Relaxed structures from a DFT study of an ordered alloy with Sb on 1 of 4 As sites in GaAs (F-43m); neutral Ga4As3Sb cell of symmetry P-43m, in tension along [111]

They can include metastable forms, forms that only their symmetry keeps from distorting, and reference structures, such as a clean host or a free molecule. Many lattices were held, and may come from another functional.

The crystal with its guest (Ga4As3Sb), relaxed in r2SCAN with its tensile strain held at 1% and its other strains free:
{"group": "R3m", "cell": {"a": 8.175, "c": 10.13}, "sites": [["As", "9b", 0.0002, 0.5001, 0.2496], ["Ga", "3a", 0, 0, 0.992], ["Ga", "9b", 0.1721, 0.3442, 0.3366], ["Sb", "3a", 0, 0, 0.2492]]}

The crystal with its guest (Ga4As3Sb), relaxed in r2SCAN with its tensile strain held at 2.5% and its other strains free:
{"group": "R3m", "cell": {"a": 8.156, "c": 10.281}, "sites": [["As", "9b", 0.0003, 0.5002, 0.2492], ["Ga", "3a", 0, 0, 0.9925], ["Ga", "9b", 0.1719, 0.3439, 0.3373], ["Sb", "3a", 0, 0, 0.2481]]}

The crystal with its guest (Ga4As3Sb), relaxed in r2SCAN with its tensile strain held at 5% and its other strains free:
{"group": "R3m", "cell": {"a": 8.128, "c": 10.531}, "sites": [["As", "9b", 0.0007, 0.5004, 0.2488], ["Ga", "3a", 0, 0, 0.9929], ["Ga", "9b", 0.1717, 0.3434, 0.3381], ["Sb", "3a", 0, 0, 0.2465]]}

The crystal with its guest (Ga4As3Sb), relaxed in r2SCAN with its tensile strain held at 7.5% and its other strains free:
{"group": "R3m", "cell": {"a": 8.107, "c": 10.782}, "sites": [["As", "9b", 0.0011, 0.5006, 0.2486], ["Ga", "3a", 0, 0, 0.9931], ["Ga", "9b", 0.1715, 0.3429, 0.3386], ["Sb", "3a", 0, 0, 0.2453]]}

The crystal with its guest (Ga4As3Sb), relaxed in r2SCAN with its tensile strain held at 10% and its other strains free:
{"group": "R3m", "cell": {"a": 8.091, "c": 11.033}, "sites": [["As", "9b", 0.0011, 0.5006, 0.2488], ["Ga", "3a", 0, 0, 0.9937], ["Ga", "9b", 0.1716, 0.3432, 0.3384], ["Sb", "3a", 0, 0, 0.2447]]}

The crystal with its guest (Ga4As3Sb), relaxed in r2SCAN with its tensile strain held at 12.5% and its other strains free:
{"group": "R3m", "cell": {"a": 8.078, "c": 11.284}, "sites": [["As", "9b", 0.0011, 0.5006, 0.2495], ["Ga", "3a", 0, 0, 0.9942], ["Ga", "9b", 0.1718, 0.3435, 0.3376], ["Sb", "3a", 0, 0, 0.2447]]}

The crystal with its guest (Ga4As3Sb), relaxed in r2SCAN with its tensile strain held at 17.5% and its other strains free:
{"group": "R3m", "cell": {"a": 8.08, "c": 11.785}, "sites": [["As", "9b", 0, 0.5, 0.2537], ["Ga", "3a", 0, 0, 0.9965], ["Ga", "9b", 0.1726, 0.3452, 0.3321], ["Sb", "3a", 0, 0, 0.246]]}

The crystal with its guest (Ga4As3Sb), relaxed in r2SCAN with its tensile strain held at 16.25% and its other strains free:
{"group": "R3m", "cell": {"a": 8.077, "c": 11.66}, "sites": [["As", "9b", 0.0004, 0.5002, 0.2524], ["Ga", "3a", 0, 0, 0.9958], ["Ga", "9b", 0.1723, 0.3446, 0.3339], ["Sb", "3a", 0, 0, 0.2454]]}

The crystal with its guest (Ga4As3Sb), relaxed in r2SCAN with its tensile strain held at 15% and its other strains free:
{"group": "R3m", "cell": {"a": 8.075, "c": 11.534}, "sites": [["As", "9b", 0.0005, 0.5002, 0.2512], ["Ga", "3a", 0, 0, 0.9958], ["Ga", "9b", 0.1723, 0.3445, 0.3352], ["Sb", "3a", 0, 0, 0.2451]]}

The crystal with its guest (Ga4As3Sb), relaxed in PBEsol with its tensile strain held at 1% and its other strains free:
{"group": "R3m", "cell": {"a": 8.156, "c": 10.108}, "sites": [["As", "9b", 0.0002, 0.5001, 0.2496], ["Ga", "3a", 0, 0, 0.992], ["Ga", "9b", 0.1722, 0.3443, 0.3367], ["Sb", "3a", 0, 0, 0.2491]]}

The crystal with its guest (Ga4As3Sb), relaxed in PBEsol with its tensile strain held at 2.5% and its other strains free:
{"group": "R3m", "cell": {"a": 8.136, "c": 10.259}, "sites": [["As", "9b", 0.0005, 0.5002, 0.2491], ["Ga", "3a", 0, 0, 0.9923], ["Ga", "9b", 0.1719, 0.3438, 0.3375], ["Sb", "3a", 0, 0, 0.2477]]}

The crystal with its guest (Ga4As3Sb), relaxed in PBEsol with its tensile strain held at 5% and its other strains free:
{"group": "R3m", "cell": {"a": 8.105, "c": 10.509}, "sites": [["As", "9b", 0.0009, 0.5005, 0.2485], ["Ga", "3a", 0, 0, 0.9927], ["Ga", "9b", 0.1716, 0.3432, 0.3386], ["Sb", "3a", 0, 0, 0.2459]]}

The crystal with its guest (Ga4As3Sb), relaxed in PBEsol with its tensile strain held at 7.5% and its other strains free:
{"group": "R3m", "cell": {"a": 8.081, "c": 10.759}, "sites": [["As", "9b", 0.0012, 0.5006, 0.2483], ["Ga", "3a", 0, 0, 0.9933], ["Ga", "9b", 0.1715, 0.3431, 0.339], ["Sb", "3a", 0, 0, 0.2447]]}

The crystal with its guest (Ga4As3Sb), relaxed in PBEsol with its tensile strain held at 10% and its other strains free:
{"group": "R3m", "cell": {"a": 8.06, "c": 11.009}, "sites": [["As", "9b", 0.0014, 0.5007, 0.2482], ["Ga", "3a", 0, 0, 0.9937], ["Ga", "9b", 0.1715, 0.343, 0.3393], ["Sb", "3a", 0, 0, 0.2437]]}

The crystal with its guest (Ga4As3Sb), relaxed in PBEsol with its tensile strain held at 12.5% and its other strains free:
{"group": "R3m", "cell": {"a": 8.046, "c": 11.259}, "sites": [["As", "9b", 0.0015, 0.5008, 0.2487], ["Ga", "3a", 0, 0, 0.9939], ["Ga", "9b", 0.1715, 0.343, 0.3389], ["Sb", "3a", 0, 0, 0.2433]]}

The crystal with its guest (Ga4As3Sb), relaxed in PBEsol with its tensile strain held at 15% and its other strains free:
{"group": "R3m", "cell": {"a": 8.038, "c": 11.51}, "sites": [["As", "9b", 0.0015, 0.5007, 0.2498], ["Ga", "3a", 0, 0, 0.9942], ["Ga", "9b", 0.1717, 0.3433, 0.3377], ["Sb", "3a", 0, 0, 0.2434]]}

The crystal with its guest (Ga4As3Sb), relaxed in PBEsol with its tensile strain held at 17.5% and its other strains free:
{"group": "R3m", "cell": {"a": 8.038, "c": 11.76}, "sites": [["As", "9b", 0.001, 0.5005, 0.2517], ["Ga", "3a", 0, 0, 0.995], ["Ga", "9b", 0.172, 0.3441, 0.3353], ["Sb", "3a", 0, 0, 0.2441]]}

The crystal with its guest (Ga4As3Sb), relaxed in PBEsol with its tensile strain held at 20% and its other strains free:
{"group": "R3m", "cell": {"a": 8.058, "c": 12.01}, "sites": [["As", "9b", 0.1678, 0.3356, 0.589], ["Ga", "3a", 0, 0, 0.0007], ["Ga", "9b", 0.1734, 0.3468, 0.3289], ["Sb", "3a", 0, 0, 0.2457]]}

The crystal with its guest (Ga4As3Sb), relaxed in PBEsol with its tensile strain held at 16% and its other strains free:
{"group": "R3m", "cell": {"a": 8.036, "c": 11.61}, "sites": [["As", "9b", 0.0011, 0.5006, 0.2506], ["Ga", "3a", 0, 0, 0.995], ["Ga", "9b", 0.1718, 0.3437, 0.3366], ["Sb", "3a", 0, 0, 0.2434]]}

The crystal with its guest (Ga4As3Sb), relaxed in RPBE with its tensile strain held at 1% and its other strains free:
{"group": "R3m", "cell": {"a": 8.373, "c": 10.374}, "sites": [["As", "9b", 0.0002, 0.5001, 0.2497], ["Ga", "3a", 0, 0, 0.9923], ["Ga", "9b", 0.1719, 0.3439, 0.3365], ["Sb", "3a", 0, 0, 0.2492]]}

The crystal with its guest (Ga4As3Sb), relaxed in RPBE with its tensile strain held at 2.5% and its other strains free:
{"group": "R3m", "cell": {"a": 8.356, "c": 10.528}, "sites": [["As", "9b", 0.0004, 0.5002, 0.2493], ["Ga", "3a", 0, 0, 0.9925], ["Ga", "9b", 0.1717, 0.3435, 0.3372], ["Sb", "3a", 0, 0, 0.248]]}

The crystal with its guest (Ga4As3Sb), relaxed in RPBE with its tensile strain held at 5% and its other strains free:
{"group": "R3m", "cell": {"a": 8.33, "c": 10.785}, "sites": [["As", "9b", 0.0006, 0.5003, 0.2489], ["Ga", "3a", 0, 0, 0.9931], ["Ga", "9b", 0.1716, 0.3432, 0.3378], ["Sb", "3a", 0, 0, 0.2467]]}

The crystal with its guest (Ga4As3Sb), relaxed in RPBE with its tensile strain held at 7.5% and its other strains free:
{"group": "R3m", "cell": {"a": 8.311, "c": 11.042}, "sites": [["As", "9b", 0.0009, 0.5004, 0.2488], ["Ga", "3a", 0, 0, 0.9935], ["Ga", "9b", 0.1715, 0.3431, 0.3381], ["Sb", "3a", 0, 0, 0.2457]]}

The crystal with its guest (Ga4As3Sb), relaxed in RPBE with its tensile strain held at 10% and its other strains free:
{"group": "R3m", "cell": {"a": 8.295, "c": 11.298}, "sites": [["As", "9b", 0.001, 0.5005, 0.2493], ["Ga", "3a", 0, 0, 0.9937], ["Ga", "9b", 0.1716, 0.3431, 0.3377], ["Sb", "3a", 0, 0, 0.2452]]}

The crystal with its guest (Ga4As3Sb), relaxed in RPBE with its tensile strain held at 12.5% and its other strains free:
{"group": "R3m", "cell": {"a": 8.285, "c": 11.555}, "sites": [["As", "9b", 0.0009, 0.5004, 0.2502], ["Ga", "3a", 0, 0, 0.9944], ["Ga", "9b", 0.1719, 0.3438, 0.3365], ["Sb", "3a", 0, 0, 0.2456]]}

The crystal with its guest (Ga4As3Sb), relaxed in RPBE with its tensile strain held at 15% and its other strains free:
{"group": "R3m", "cell": {"a": 8.286, "c": 11.812}, "sites": [["As", "9b", 0.0001, 0.5, 0.2522], ["Ga", "3a", 0, 0, 0.9964], ["Ga", "9b", 0.1726, 0.3453, 0.3334], ["Sb", "3a", 0, 0, 0.2467]]}

The crystal with its guest (Ga4As3Sb), relaxed in RPBE with its tensile strain held at 17.5% and its other strains free:
{"group": "R3m", "cell": {"a": 8.294, "c": 12.069}, "sites": [["As", "9b", 0.1677, 0.3355, 0.589], ["Ga", "3a", 0, 0, 0.0009], ["Ga", "9b", 0.1739, 0.3477, 0.328], ["Sb", "3a", 0, 0, 0.2483]]}

The crystal with its guest (Ga4As3Sb), relaxed in RPBE with its tensile strain held at 13.5% and its other strains free:
{"group": "R3m", "cell": {"a": 8.285, "c": 11.658}, "sites": [["As", "9b", 0.0004, 0.5002, 0.251], ["Ga", "3a", 0, 0, 0.9958], ["Ga", "9b", 0.1723, 0.3446, 0.3351], ["Sb", "3a", 0, 0, 0.246]]}
